Relaxed structures from a DFT study of the etch step (*Si)2(*SiCl)Si• + ClF3(g) → (*Si)2(*SiCl)SiF + ClF2(g) (the dangling bond taking F from ClF3) on Si(100)-(2×1), with one Cl on each dimer atom

They can include metastable forms, forms that only their symmetry keeps from distorting, and reference structures, such as a clean host or a free molecule. Many lattices were held, and may come from another functional. Learned potentials proposed many of the starting structures, and made any amorphous part.

A slab (8 Cl, 3 F, 16 H and 56 Si atoms, net moment 1 μB), relaxed in r2SCAN+rVV10 with the first 32 atoms held:
83
Lattice="10.8715 0 0 0 10.8715 0 0 0 27.5" pbc="T T F"
H 0.805 0.805 6.004
H 6.24 0.804 6
H 1.913 1.913 6.004
H 7.35 1.914 6
H 3.523 3.523 6.004
H 8.958 3.522 6
H 4.63 4.63 6.004
H 10.068 4.632 6
H 0.804 6.24 6
H 6.241 6.241 6.004
H 1.914 7.35 6
H 7.348 7.348 6.004
H 3.522 8.958 6
H 8.959 8.959 6.004
H 4.632 10.068 6
H 10.066 10.066 6.004
Si 0 0 6.927
Si 5.436 0 6.927
Si 2.718 2.718 6.927
Si 8.154 2.718 6.927
Si 0 5.436 6.927
Si 5.436 5.436 6.927
Si 2.718 8.154 6.927
Si 8.154 8.154 6.927
Si 4.077 1.359 8.286
Si 9.513 1.359 8.286
Si 1.359 4.077 8.286
Si 6.795 4.077 8.286
Si 4.077 6.795 8.286
Si 9.513 6.795 8.286
Si 1.359 9.513 8.286
Si 6.795 9.513 8.286
Si 8.131 0.025 9.642
Si 5.458 2.702 9.639
Si 10.852 2.739 9.638
Si 8.161 5.421 9.641
Si 2.695 5.461 9.642
Si 0.026 8.134 9.636
Si 5.416 8.169 9.645
Si 2.747 10.836 9.644
Si 1.366 1.356 10.908
Si 4.089 4.093 10.918
Si 6.785 6.794 10.941
Si 9.522 9.518 10.911
Si 6.793 1.368 11.073
Si 9.499 4.073 11.056
Si 1.358 6.798 11.074
Si 4.08 9.492 11.089
Si 0.008 0.006 12.234
Si 2.735 2.725 12.218
Si 8.167 8.161 12.229
Si 5.423 5.438 12.281
Si 10.844 5.446 12.442
Si 5.438 0.003 12.463
Si 8.158 2.723 12.474
Si 2.714 8.134 12.501
Si 1.358 3.965 13.611
Si 9.588 1.297 13.718
Si 3.993 1.414 13.702
Si 6.738 4.143 13.741
Si 9.436 6.858 13.72
Si 6.896 9.478 13.695
Si 1.294 9.584 13.718
Si 4.141 6.724 13.789
Si 2.198 0.514 14.936
Si 0.503 2.235 14.932
Si 5.963 7.723 14.921
Si 10.384 8.642 14.92
Si 8.692 10.364 14.94
Si 5.011 3.098 14.966
Si 7.637 5.964 14.959
Si 3.733 5.065 15.451
F 2.323 5.016 16.199
F 4.691 5.549 16.665
Cl 5.688 2.37 16.768
Cl 10.862 2.758 16.847
Cl 0.049 8.113 16.834
Cl 5.492 8.43 16.793
Cl 2.683 0.05 16.877
Cl 8.122 5.479 16.893
Cl 8.282 10.82 16.898
Cl 4.505 5.12 19.224
F 4.349 4.832 20.83
